Computed properties of Ba2N2At (C2/c)

The starting structure is a guess, made by putting other elements into another crystal's structure, with its cell estimated from like compounds, by learned potentials and a fit to DFT's volumes.

r2SCAN: meta-GGA DFT (our DFT code), gave the structure
PBEsol: plane-wave DFT (our DFT code), relaxed for itself
PET-MAD-S 1.6: machine-learned potential, relaxed for itself
HISS: hybrid DFT (our DFT code), at the r2SCAN geometry

Computing times, on virtual CPUs of a shared AMD EPYC server
Method | k-points | One run
r2SCAN (our DFT code) | 8×5×4 | 2.1 min on 2 CPUs
r2SCAN (VASP) | 8×5×4 | not given
PBEsol (our DFT code) | 8×5×4 | 94 s on 2 CPUs
r2SCAN+SOC (our DFT code) | 8×5×4 | 2 min on 6 CPUs
HSE06 (VASP) | 4×3×2 | not given
HISS (our DFT code) | 8×5×4 | 1.8 min on 12 CPUs
HSE06 (our DFT code) | 8×5×4 | 2.4 min on 12 CPUs
PET-MAD-S 1.6 | n/a | under 1 s on 1 CPU
One run is the wall time to compute the 10-atom cell from scratch, at fixed geometry with those k-points, plus any analysis of its bands, orbitals and charges, which differs between methods.

Spin-orbit coupling splits the 6p bands of At by 2 eV or more, so the gaps, masses and densities of states of a method without it are rough. HISS tends to make a metal's bands too wide and its moments too large, so a GGA is often nearer to measurement. HISS is a doubly range-separated hybrid on PBE, with exact exchange only at middle range. The density of states is a broadened average over interpolated bands, and can be 20% or more from the value at the Fermi level itself.

Property | r2SCAN | PBEsol | PET-MAD-S 1.6 | HISS
Formation energy (eV/atom) | −1.188 | −1.088 | −1.178 | n/a
Volume per atom (Å³) | 28.21 | 26.83 | 28.49 | n/a
Bulk modulus (GPa) | n/a | 36 | 32 | n/a
Density of states at E_F (states/eV per atom) | 0.45 | 0.46 | n/a | 0.15
Shear modulus (GPa) | n/a | 19 | 17 | n/a
Debye temperature from elasticity (K) | n/a | 193 | 185 | n/a
Highest phonon at Γ (cm⁻¹) | n/a | 1302 | 1327 | n/a

It has no band gap in r2SCAN, and the states at the Fermi level are mainly N p. It has none in HISS or HSE06 either.

At 0 K, PBEsol finds no imaginary vibration at the zone centre.

The crystal is monoclinic (C2/c). Its primitive cell in POSCAR format:
Ba2N2At
1.0
0 4.48 0
-1.2806 0 7.3335
8.5986 -2.24 -0.077
N Ba At
4 4 2
Direct
0.5873 0.5247 0.4592
0.4127 0.4753 0.5408
0.1281 0.9753 0.5408
0.8719 0.0247 0.4592
0.3713 0.1574 0.3186
0.6287 0.8426 0.6814
0.0527 0.3426 0.6814
0.9473 0.6574 0.3186
0.7207 0.25 0
0.2793 0.75 0